Relaxed structures from a DFT study of these cases:
- tetrakis(ethylmethylamido)hafnium adsorbed on a full inhibitor layer of butanethiol (bound by BuSH + OH* → C4H9S* + H2O; 3.3 per nm²) on amorphous HfO2 with 6.7 OH per nm²
- the reaction Hf(NEtMe)4 → HfC12H32N4(H)* (in which the surface's O-H bond parts, with what it took from the surface in brackets; Hf(NEtMe)4 = tetrakis(ethylmethylamido)hafnium) at a full inhibitor layer of butanethiol (bound by BuSH + OH* → C4H9S* + H2O; 3.3 per nm²) on amorphous HfO2 with 6.7 OH per nm²
- the reaction [C4H9S]* + Hf(NEtMe)4 → NEtMe* + [C4H9S]Hf(NEtMe)3 (Hf(NEtMe)4 = tetrakis(ethylmethylamido)hafnium) at a full inhibitor layer of butanethiol (bound by BuSH + OH* → C4H9S* + H2O; 3.3 per nm²) on amorphous HfO2 with 6.7 OH per nm²
- the reaction O-H* + Hf(NEtMe)4 → O-Hf(NEtMe)3* + HNEtMe (Hf(NEtMe)4 = tetrakis(ethylmethylamido)hafnium) at a full inhibitor layer of butanethiol (bound by BuSH + OH* → C4H9S* + H2O; 3.3 per nm²) on amorphous HfO2 with 6.7 OH per nm²
- tetrakis(ethylmethylamido)hafnium adsorbed on a full inhibitor layer of butanethiol (bound by BuSH + OH* → C4H9S* + H2O; 3.3 per nm²), less one molecule per cell, on amorphous HfO2 with 6.7 OH per nm²
- the reaction Hf(NEtMe)4 → HfC12H32N4(H)* (in which the surface's O-H bond parts, with what it took from the surface in brackets; Hf(NEtMe)4 = tetrakis(ethylmethylamido)hafnium) at a full inhibitor layer of butanethiol (bound by BuSH + OH* → C4H9S* + H2O; 3.3 per nm²), less one molecule per cell, on amorphous HfO2 with 6.7 OH per nm²
- the reaction O-H* + Hf(NEtMe)4 → O-Hf(NEtMe)3* + HNEtMe (Hf(NEtMe)4 = tetrakis(ethylmethylamido)hafnium) at a full inhibitor layer of butanethiol (bound by BuSH + OH* → C4H9S* + H2O; 3.3 per nm²), less one molecule per cell, on amorphous HfO2 with 6.7 OH per nm²
- the reaction [C4H9S]* + Hf(NEtMe)4 → NEtMe* + [C4H9S]Hf(NEtMe)3 (Hf(NEtMe)4 = tetrakis(ethylmethylamido)hafnium) at a full inhibitor layer of butanethiol (bound by BuSH + OH* → C4H9S* + H2O; 3.3 per nm²), less one molecule per cell, on amorphous HfO2 with 6.7 OH per nm²

They can include metastable forms and reference structures, such as a clean host or a free molecule. Learned potentials proposed many of the starting structures, and made any amorphous part.

A slab (C28H78Hf29N4O59S4), relaxed in r2SCAN+rVV10 with the first 49 atoms held:
202
Lattice="11.0452 0 0 -0.3012 10.8186 0 0 0 35" pbc="T T F"
H 3.936 6.808 6
O 4.147 7.473 6.655
H 0.503 1.544 7.021
H 2.618 3.776 7.005
O 1.034 0.885 7.479
O 1.971 3.436 7.627
H 6.892 8.544 7.691
O 1.544 9.102 7.869
O 9.528 8.735 8.066
Hf 3.057 7.979 8.209
H 4.377 10.627 8.22
O 2.018 6.307 8.3
O 4.565 9.685 8.311
O 6.901 8.257 8.61
Hf -0.088 9.996 8.559
O 10.165 4.413 8.75
Hf 2.333 1.742 8.914
O 4.261 1.958 8.916
Hf 1.026 4.792 8.981
H 6.879 6.044 8.958
O 9.872 0.572 9.287
O 6.962 5.309 9.578
O 7.571 2.533 9.751
Hf 8.725 8.243 9.782
O 1.72 0.124 9.932
Hf 5.617 9.168 10.042
O 1.548 3.061 10.13
Hf 8.717 4.309 10.109
O 3.958 7.954 10.117
Hf 5.618 2.347 10.356
O 9.403 6.454 10.389
O 10.53 9.066 10.431
O 5.564 0.263 10.567
Hf 8.797 1.012 10.78
O 7.66 9.826 10.836
O 0.983 5.385 10.872
O 5.046 4.194 10.951
O 6.887 7.56 10.973
O 9.74 2.813 11.216
Hf 6.206 5.764 11.69
O 1.466 8.172 11.661
Hf 0.733 10.249 11.7
Hf -0.152 6.857 11.828
Hf 0.517 3.438 11.92
O 7.726 4.499 11.956
O 4.279 2.079 12.061
O 6.846 1.814 12.203
Hf 3.387 7.977 12.179
O 5.192 9.052 12.168
O 9.976 0.173 12.242
O 1.014 1.494 12.362
O 4.153 6.145 12.366
O 10.285 5.042 12.604
O 2.811 10.18 12.586
Hf 5.146 0.321 12.678
Hf 4.01 3.961 12.762
O 9.382 8.11 12.788
Hf 7.357 8.688 12.765
O 2.035 4.131 13.188
O 6.791 6.857 13.436
Hf 7.374 3.203 13.602
O 5.764 4.403 13.572
O 6.634 10.43 13.581
O 0.426 9.88 13.716
O 0.407 6.88 13.902
Hf 10.728 1.044 13.961
O -0.07 3.12 14.198
O 8.813 1.773 14.256
O 3.01 8.097 14.291
O 4.364 0.334 14.598
O 3.788 2.984 14.601
Hf 10.35 5.136 14.571
Hf 10.112 8.603 14.732
Hf 2.252 10.129 14.726
O 8.334 4.733 14.767
O 7.916 8.666 14.913
O 1.513 1.132 15.053
O 6.461 1.991 15.059
Hf 1.864 3.172 15.111
Hf 7.868 0.265 15.173
Hf 7.539 6.602 15.314
O 9.552 10.533 15.34
Hf 1.86 6.965 15.503
O 9.573 6.811 15.6
O 1.031 5.006 15.692
H 4.985 7.413 15.654
O 0.881 8.637 15.905
Hf 4.646 1.815 16.054
O 5.676 6.971 16.167
H 10.482 2.747 16.686
O 3.232 6.282 16.726
H 6.281 3.666 16.847
O 2.836 2.684 16.883
H 8.182 3.615 16.86
O 5.327 3.669 16.989
S 3.206 10.418 17.146
S 6.704 0.615 17.368
H 10.239 5.067 17.527
H 7.682 8.578 17.635
Hf 4.797 5.683 17.74
C 10.562 2.939 17.77
H 2.893 3.163 17.757
C 8.331 4.104 17.829
S 7.506 5.733 17.821
H 1.723 0.958 17.897
H 0.578 3.072 18.001
C 9.823 4.23 18.098
H 8.61 9.987 18.134
H 1.031 10.058 18.056
H 8.966 1.554 18.239
C 1.798 10.813 18.239
H 10.569 0.834 18.285
H 0.743 6.969 18.318
C 7.804 9.31 18.44
C 10.005 1.738 18.513
H 5.624 9.446 18.474
H 7.848 3.491 18.59
C 6.5 10.087 18.588
H 2.217 7.89 18.702
H 4.999 2.278 19.137
H 9.983 4.483 19.15
C 1.276 7.518 19.121
O 4.727 6.778 19.313
S 3.435 4.077 19.437
H 0.65 8.393 19.36
H 9.067 7.941 19.479
H 10.044 1.905 19.591
H 6.436 10.576 19.561
C 2.5 0.066 19.708
C 8.231 8.603 19.721
H 3.473 0.558 19.785
H 6.433 4.225 19.946
H 7.251 1.877 20.024
C 4.723 2.896 19.997
H 1.398 1.859 20.054
H 7.424 7.949 20.061
H 2.335 9.879 20.118
H 10.51 6.185 20.15
N 1.491 6.683 20.282
H 0.489 0.398 20.381
H 9.377 10.297 20.429
C 1.47 0.863 20.505
C 5.971 3.494 20.623
H 4.232 2.249 20.724
H 5.533 8.901 20.814
C 8.653 9.575 20.816
C 0.224 6.398 20.921
Hf 3.46 6.446 20.856
C 6.971 2.388 20.953
H 8.698 3.696 21.094
H 7.808 10.144 21.217
H 4.459 10.211 21.328
H 0.547 4.313 21.379
H -0.147 7.3 21.441
H 5.7 4.055 21.523
H 6.474 1.633 21.576
H 9.127 9.054 21.65
C 4.862 9.223 21.611
C 8.224 2.887 21.658
H 8.491 6.504 21.684
H 8.959 2.089 21.78
H 6.718 6.511 21.768
N 3.841 8.228 21.786
C 0.284 5.241 21.895
C 1.755 1.014 21.993
H 2.663 3.67 22.067
H 2.795 1.292 22.182
H 2.052 9.196 22.349
H 1.123 1.794 22.424
H 10.368 5.101 22.392
C 7.628 6.449 22.369
H 1.558 0.095 22.544
H 5.464 9.379 22.52
N 3.79 5.339 22.596
H 7.986 3.274 22.651
H 1.039 5.425 22.662
H 4.194 3.281 22.844
H 7.639 5.467 22.841
C 2.821 8.541 22.783
C 3.337 3.983 22.867
H 7.412 8.377 22.949
H 2.299 7.607 23.039
H 5.125 6.742 23.434
N 7.62 7.488 23.385
H 9.749 7.66 23.453
C 4.645 5.8 23.681
H 5.444 5.07 23.897
H 3.723 10.174 23.906
C 8.873 7.589 24.125
C 3.331 9.17 24.076
C 2.641 3.792 24.216
H 2.196 2.797 24.27
H 1.85 4.529 24.367
H 9.144 5.472 24.526
H 4.122 8.566 24.526
H 4.089 5.946 24.617
H 8.84 8.516 24.702
H 2.513 9.253 24.794
H 3.342 3.881 25.046
C 9.068 6.414 25.069
H 9.988 6.534 25.645
H 8.225 6.34 25.759

A slab (C25H69Hf29N3O59S4), relaxed in r2SCAN+rVV10 with the first 49 atoms held:
189
Lattice="11.0452 0 0 -0.3012 10.8186 0 0 0 35" pbc="T T F"
H 3.936 6.808 6
O 4.147 7.473 6.655
H 0.503 1.544 7.021
H 2.618 3.776 7.005
O 1.034 0.885 7.479
O 1.971 3.436 7.627
H 6.892 8.544 7.691
O 1.544 9.102 7.869
O 9.528 8.735 8.066
Hf 3.057 7.979 8.209
H 4.377 10.627 8.22
O 2.018 6.307 8.3
O 4.565 9.685 8.311
O 6.901 8.257 8.61
Hf -0.088 9.996 8.559
O 10.165 4.413 8.75
Hf 2.333 1.742 8.914
O 4.261 1.958 8.916
Hf 1.026 4.792 8.981
H 6.879 6.044 8.958
O 9.872 0.572 9.287
O 6.962 5.309 9.578
O 7.571 2.533 9.751
Hf 8.725 8.243 9.782
O 1.72 0.124 9.932
Hf 5.617 9.168 10.042
O 1.548 3.061 10.13
Hf 8.717 4.309 10.109
O 3.958 7.954 10.117
Hf 5.618 2.347 10.356
O 9.403 6.454 10.389
O 10.53 9.066 10.431
O 5.564 0.263 10.567
Hf 8.797 1.012 10.78
O 7.66 9.826 10.836
O 0.983 5.385 10.872
O 5.046 4.194 10.951
O 6.887 7.56 10.973
O 9.74 2.813 11.216
Hf 6.206 5.764 11.69
O 1.466 8.172 11.661
Hf 0.733 10.249 11.7
Hf -0.152 6.857 11.828
Hf 0.517 3.438 11.92
O 7.726 4.499 11.956
O 4.279 2.079 12.061
O 6.846 1.814 12.203
Hf 3.387 7.977 12.179
O 5.192 9.052 12.168
O 9.977 0.171 12.24
O 1.012 1.495 12.362
O 4.151 6.145 12.368
O 10.288 5.04 12.608
O 2.811 10.187 12.586
Hf 5.147 0.321 12.678
Hf 4.013 3.96 12.763
O 9.381 8.11 12.79
Hf 7.355 8.688 12.769
O 2.038 4.126 13.185
O 6.788 6.857 13.44
Hf 7.376 3.204 13.604
O 5.767 4.405 13.572
O 6.631 10.428 13.591
O 0.425 9.875 13.716
O 0.407 6.878 13.899
Hf 10.726 1.041 13.96
O -0.072 3.116 14.211
O 8.812 1.77 14.252
O 3.012 8.108 14.279
O 4.37 0.337 14.6
O 3.799 2.984 14.604
Hf 10.353 5.132 14.575
Hf 10.11 8.6 14.733
Hf 2.254 10.134 14.722
O 8.338 4.73 14.766
O 7.917 8.662 14.918
O 1.514 1.126 15.043
O 6.467 2.001 15.072
Hf 1.868 3.164 15.103
Hf 7.869 0.269 15.182
Hf 7.54 6.599 15.318
O 9.552 10.531 15.341
Hf 1.868 6.968 15.481
O 9.574 6.807 15.601
O 1.043 5.002 15.693
H 5.005 7.455 15.702
O 0.885 8.625 15.909
Hf 4.656 1.819 16.063
O 5.696 6.997 16.202
O 3.248 6.321 16.708
H 10.383 2.496 16.907
O 2.821 2.648 16.871
H 8.187 3.573 16.869
H 6.254 3.672 16.918
O 5.296 3.664 17.037
S 3.241 10.409 17.128
S 6.779 0.64 17.412
H 10.255 4.954 17.459
H 2.846 3.22 17.697
H 7.852 8.612 17.694
C 8.332 4.065 17.836
Hf 4.786 5.702 17.756
S 7.509 5.701 17.816
C 10.55 2.864 17.933
H 0.579 3.043 18.042
H 1.906 0.982 18.134
C 9.819 4.19 18.113
H 1.077 10.11 18.096
H 8.687 10.028 18.315
C 1.914 10.773 18.329
H 5.701 9.395 18.374
C 7.877 9.322 18.527
H 7.845 3.455 18.597
H 1.845 6.665 18.551
C 6.542 10.059 18.583
H 10.65 0.86 18.748
H 9.048 1.58 18.845
C 10.116 1.794 18.924
H 0.868 8.105 18.867
H 9.973 4.562 19.132
H 0.173 6.497 19.112
H 4.489 2.222 19.217
C 1.095 7.087 19.226
S 3.164 4.221 19.307
O 4.708 6.761 19.349
H 6.173 4.059 19.556
H 9.011 7.888 19.641
H 6.381 10.503 19.567
C 8.191 8.588 19.83
C 2.395 10.603 19.764
H 3.709 0.191 19.858
H 10.326 2.112 19.947
C 4.346 2.994 19.982
H 2.471 9.538 20.012
H 7.332 7.975 20.119
H 6.903 1.812 20.162
C 5.684 3.566 20.404
H 1.71 1.55 20.496
H 4.913 8.996 20.505
N 1.557 7.088 20.601
H 0.771 0.085 20.674
H 9.498 10.086 20.688
C 1.784 0.488 20.763
H 3.855 2.523 20.836
H 8.403 3.74 20.893
C 6.621 2.501 20.967
Hf 3.488 6.496 20.964
C 8.588 9.542 20.95
H 5.529 4.346 21.152
H 10.621 7.157 21.247
H 0.362 8.721 21.151
H 7.813 10.286 21.155
C 0.533 7.671 21.445
C 7.866 3.104 21.603
C 5.023 9.029 21.589
H 6.079 1.901 21.709
H 6.096 9.055 21.809
H 8.558 2.331 21.946
H 8.778 9.004 21.882
H 4.592 9.978 21.944
H 1.396 4.64 21.994
C 2.262 0.341 22.199
H 2.402 3.218 22.194
N 4.361 7.888 22.195
H 3.234 0.822 22.344
H 7.6 3.725 22.461
N 3.367 5.08 22.479
H 2.076 10.107 22.464
C 2.197 4.22 22.61
H 1.563 0.797 22.903
C 0.828 7.6 22.929
H 5.356 5.237 23.116
H 4.712 3.586 23.18
H 1.786 8.064 23.165
C 4.458 4.652 23.327
H 0.865 6.566 23.27
H 0.05 8.119 23.493
C 4.364 7.975 23.646
H 6.335 7.111 23.948
H 0.733 3.518 24.035
C 1.697 4.032 24.042
H 3.787 7.135 24.038
H 3.842 8.895 23.963
H 6.319 8.875 24.024
C 5.755 7.976 24.278
H 4.243 4.78 24.397
H 1.571 4.992 24.548
H 2.385 3.429 24.636
H 5.674 7.937 25.367

A slab (C16H46Hf28O59S4), relaxed in r2SCAN+rVV10 with the first 49 atoms held:
153
Lattice="11.0452 0 0 -0.3012 10.8186 0 0 0 30" pbc="T T F"
H 3.936 6.808 6
O 4.147 7.473 6.655
H 0.503 1.544 7.021
H 2.618 3.776 7.005
O 1.034 0.885 7.479
O 1.971 3.436 7.627
H 6.892 8.544 7.691
O 1.544 9.102 7.87
O 9.528 8.735 8.066
Hf 3.057 7.979 8.209
H 4.377 10.627 8.22
O 2.018 6.307 8.3
O 4.565 9.685 8.312
O 6.901 8.257 8.61
Hf -0.088 9.996 8.559
O 10.165 4.413 8.75
Hf 2.333 1.742 8.914
O 4.261 1.958 8.916
Hf 1.026 4.792 8.981
H 6.879 6.044 8.958
O 9.872 0.572 9.287
O 6.962 5.309 9.578
O 7.571 2.533 9.751
Hf 8.725 8.243 9.782
O 1.72 0.124 9.932
Hf 5.617 9.168 10.042
O 1.548 3.061 10.13
Hf 8.717 4.309 10.109
O 3.958 7.954 10.117
Hf 5.618 2.347 10.356
O 9.403 6.454 10.389
O 10.53 9.066 10.431
O 5.564 0.263 10.567
Hf 8.797 1.012 10.78
O 7.66 9.826 10.836
O 0.983 5.385 10.872
O 5.046 4.194 10.951
O 6.887 7.56 10.973
O 9.74 2.813 11.216
Hf 6.206 5.764 11.69
O 1.466 8.172 11.661
Hf 0.733 10.249 11.7
Hf -0.152 6.857 11.828
Hf 0.517 3.438 11.92
O 7.726 4.499 11.956
O 4.279 2.079 12.061
O 6.846 1.814 12.203
Hf 3.387 7.977 12.179
O 5.192 9.052 12.168
O 9.966 0.189 12.26
O 1.005 1.499 12.358
O 4.179 6.152 12.359
O 10.28 5.03 12.611
O 2.799 10.187 12.599
Hf 5.127 0.315 12.686
Hf 7.377 8.717 12.739
Hf 4.024 3.96 12.802
O 9.397 8.12 12.797
O 2.04 4.126 13.188
O 6.83 6.87 13.398
O 6.656 10.448 13.549
Hf 7.385 3.188 13.586
O 5.777 4.392 13.606
O 0.421 9.896 13.71
O 0.391 6.846 13.906
Hf 10.777 1.072 13.99
O 8.842 1.798 14.284
O -0.026 3.139 14.26
O 3.043 8.059 14.262
O 3.797 2.771 14.533
Hf 10.278 5.123 14.593
O 4.418 0.156 14.655
Hf 10.128 8.606 14.741
O 8.268 4.748 14.807
Hf 2.211 10.093 14.752
O 7.896 8.699 14.917
O 6.466 1.936 15.024
O 1.571 1.159 15.061
Hf 1.934 3.309 15.144
H 4.87 7.436 15.093
Hf 7.886 0.263 15.157
Hf 7.498 6.651 15.273
O 3.294 5.209 15.428
Hf 1.886 6.824 15.404
O 9.576 10.535 15.351
O 9.516 6.828 15.605
O 0.827 5.026 15.839
O 5.451 7.041 15.769
O 0.92 8.596 15.814
Hf 4.661 1.72 15.993
H 6.345 3.655 16.691
O 5.388 3.637 16.821
O 2.909 2.659 16.933
Hf 4.499 5.548 16.937
H 8.712 3.784 17.067
O 3.011 7.088 17.174
S 3.227 10.381 17.19
H 10.742 2.201 17.262
S 6.837 0.58 17.447
H 3.154 8.002 17.477
H 2.957 3.283 17.692
H 5.644 9.192 17.719
H 0.181 10.561 17.741
H 9.703 5.057 17.776
S 6.938 6.17 17.804
H 0.599 3.536 18.013
C 9.005 4.247 18.018
C -0.076 2.702 18.211
H 0.838 9.029 18.258
H 7.297 9.3 18.339
C 6.328 9.798 18.314
C 0.756 10.081 18.54
C 2.133 10.713 18.618
H 2.361 0.979 18.704
C 7.781 4.817 18.706
H 0.458 1.985 18.832
C 9.705 3.207 18.884
H 7.041 4.035 18.886
H 9.085 10.484 19.041
H 9.018 2.377 19.086
H 4.981 3.001 19.112
S 3.442 4.879 19.136
H 9.5 8.789 19.316
H 2.67 10.336 19.494
H 8.057 5.239 19.675
H 4.622 8.188 19.729
C 9.596 9.8 19.725
C 5.779 10.002 19.714
H 4.913 10.673 19.665
C 4.371 3.481 19.881
H 9.96 3.654 19.852
C 0.013 10.191 19.87
H 3.63 2.748 20.216
H 0.382 0.395 20.259
H 6.527 10.513 20.332
H 6.231 8.005 20.38
C 5.371 8.683 20.359
H 0.507 9.551 20.609
H 6.721 2.387 20.692
H 5.865 4.757 20.746
H 9.067 9.825 20.68
C 5.244 3.908 21.051
C 6.131 2.766 21.536
C 4.816 8.868 21.764
H 3.948 9.533 21.758
H 5.503 1.928 21.861
H 4.614 4.273 21.868
H 4.502 7.916 22.196
H 7.729 3.989 22.34
H 5.563 9.31 22.428
C 7.063 3.185 22.664
H 7.686 2.354 23
H 6.499 3.551 23.525

A slab (C28H78Hf29N4O59S4), relaxed in r2SCAN+rVV10 with the first 49 atoms held:
202
Lattice="11.0452 0 0 -0.3012 10.8186 0 0 0 35" pbc="T T F"
H 3.936 6.808 6
O 4.147 7.473 6.655
H 0.503 1.544 7.021
H 2.618 3.776 7.005
O 1.034 0.885 7.479
O 1.971 3.436 7.627
H 6.892 8.544 7.691
O 1.544 9.102 7.869
O 9.528 8.735 8.066
Hf 3.057 7.979 8.209
H 4.377 10.627 8.22
O 2.018 6.307 8.3
O 4.565 9.685 8.311
O 6.901 8.257 8.61
Hf -0.088 9.996 8.559
O 10.165 4.413 8.75
Hf 2.333 1.742 8.914
O 4.261 1.958 8.916
Hf 1.026 4.792 8.981
H 6.879 6.044 8.958
O 9.872 0.572 9.287
O 6.962 5.309 9.578
O 7.571 2.533 9.751
Hf 8.725 8.243 9.782
O 1.72 0.124 9.932
Hf 5.617 9.168 10.042
O 1.548 3.061 10.13
Hf 8.717 4.309 10.109
O 3.958 7.954 10.117
Hf 5.618 2.347 10.356
O 9.403 6.454 10.389
O 10.53 9.066 10.431
O 5.564 0.263 10.567
Hf 8.797 1.012 10.78
O 7.66 9.826 10.836
O 0.983 5.385 10.872
O 5.046 4.194 10.951
O 6.887 7.56 10.973
O 9.74 2.813 11.216
Hf 6.206 5.764 11.69
O 1.466 8.172 11.661
Hf 0.733 10.249 11.7
Hf -0.152 6.857 11.828
Hf 0.517 3.438 11.92
O 7.726 4.499 11.956
O 4.279 2.079 12.061
O 6.846 1.814 12.203
Hf 3.387 7.977 12.179
O 5.192 9.052 12.168
O 9.978 0.184 12.258
O 1.013 1.493 12.364
O 4.21 6.163 12.377
O 10.276 5.041 12.609
O 2.805 10.187 12.6
Hf 5.139 0.316 12.685
Hf 7.387 8.701 12.738
Hf 4.049 3.975 12.823
O 9.408 8.125 12.811
O 2.049 4.073 13.121
O 6.854 6.85 13.397
O 6.685 10.44 13.512
Hf 7.427 3.177 13.57
O 5.812 4.359 13.616
O 0.448 9.904 13.728
O 0.38 6.854 13.931
Hf 10.791 1.067 13.994
O -0.04 3.155 14.213
O 8.864 1.778 14.293
O 3.016 8.086 14.274
O 3.812 2.74 14.538
Hf 10.279 5.15 14.594
O 4.448 0.116 14.656
O 8.278 4.734 14.846
H 4.87 6.854 14.79
Hf 10.154 8.582 14.759
Hf 2.242 10.068 14.753
O 7.877 8.681 14.935
O 6.492 1.876 14.969
Hf 1.916 3.337 15.047
Hf 7.908 0.214 15.136
O 1.565 1.216 15.097
O 3.298 5.196 15.07
Hf 7.472 6.617 15.291
O 9.594 10.509 15.352
Hf 1.935 6.807 15.479
O 5.366 6.661 15.602
O 9.508 6.825 15.649
O 0.826 4.999 15.828
Hf 4.739 1.728 15.946
O 0.942 8.607 15.86
H 6.51 3.589 16.783
Hf 4.315 5.253 16.805
O 3.07 3.219 16.896
O 5.56 3.484 16.898
O 2.906 6.566 17.231
S 3.219 10.616 17.225
S 6.824 0.504 17.392
H 0.663 0.965 17.473
H 8.738 3.882 17.533
H 2.73 3.189 17.802
H 9.462 5.464 17.77
S 6.682 6.246 17.788
H 0.413 10.089 17.83
H 5.617 9.153 17.883
H 7.375 9.154 17.918
H 0.126 2.944 18.037
C 6.488 9.701 18.244
C 0.94 0.251 18.254
H 0.649 4.601 18.287
C 8.953 4.648 18.291
H 0.156 6.63 18.288
H 9.449 1.318 18.508
H 1.619 8.582 18.508
C 2.418 0.375 18.551
H 2.674 1.413 18.781
C 0.203 3.74 18.785
H 10.288 8.046 18.78
H 9.04 10.418 18.826
C 7.658 5.168 18.89
H 2.568 6.649 18.953
H 3.718 8.645 19.034
C 0.005 7.334 19.108
C 9.695 0.546 19.24
H 7.011 4.345 19.191
H 5.452 2.875 19.262
C 9.882 4.079 19.357
C 1.285 8.068 19.413
H 2.376 10.614 19.443
C 0.13 0.493 19.515
H 0.895 3.407 19.559
S 3.802 4.551 19.613
H 9.428 3.198 19.823
H 7.879 5.763 19.783
N 2.403 7.181 19.825
C 6.496 9.866 19.762
C 3.618 8.024 19.929
H 7.257 0.004 20.004
H 0.453 1.424 19.982
H 10.674 6.792 19.976
H 4.502 7.392 20.002
H 8.188 8.551 19.957
H 9.126 0.754 20.148
C 4.836 3.126 20.129
H 5.468 9.935 20.135
H 9.998 4.818 20.154
H 1.138 8.816 20.19
H 0.042 10.523 20.247
H 4.187 2.269 20.319
H 6.693 7.836 20.494
C 7.262 8.77 20.502
H 7.278 2.131 20.661
H 3.553 8.659 20.816
H 2.126 2.507 20.997
H 6.236 4.348 21.208
C 5.701 3.404 21.348
C 6.718 2.295 21.589
Hf 2.48 5.703 21.68
H 5.249 6.216 21.663
H 6.197 1.354 21.797
H 10.654 8.138 21.843
C 7.609 9.185 21.927
H 8.315 10.021 21.92
C 2.119 2.496 22.09
H -0.053 2.358 22.158
H 5.059 3.537 22.226
H 9.662 5.913 22.165
H 1.327 8.357 22.238
H 0.777 0.804 22.269
H 2.962 1.853 22.403
N 0.662 6.364 22.368
H 5.425 7.782 22.433
H 8.248 3.533 22.491
H 10.723 4.548 22.511
C 0.427 7.791 22.495
H 8.065 8.368 22.491
H 6.723 9.515 22.476
C 0.819 1.85 22.576
N 2.341 3.847 22.571
C 5.104 6.746 22.613
C 7.686 2.622 22.717
C 10.538 5.594 22.762
H 8.408 1.816 22.874
N 3.684 6.729 22.934
H 7.036 6.037 23.267
H 0.163 8.077 23.521
H 0.737 1.875 23.663
H 7.157 2.786 23.659
C 6.019 6.116 23.66
H 5.678 5.111 23.92
C 2.545 3.842 24.015
C 3.37 7.452 24.146
H 3.706 8.5 24.086
C 10.176 5.688 24.243
H 3.37 3.164 24.292
H 2.295 7.448 24.322
H 2.798 4.837 24.379
H 9.359 4.999 24.472
H 9.846 6.689 24.527
H 1.655 3.511 24.566
H 6.065 6.711 24.573
H -0.01 5.421 24.861
H 3.848 7.011 25.031
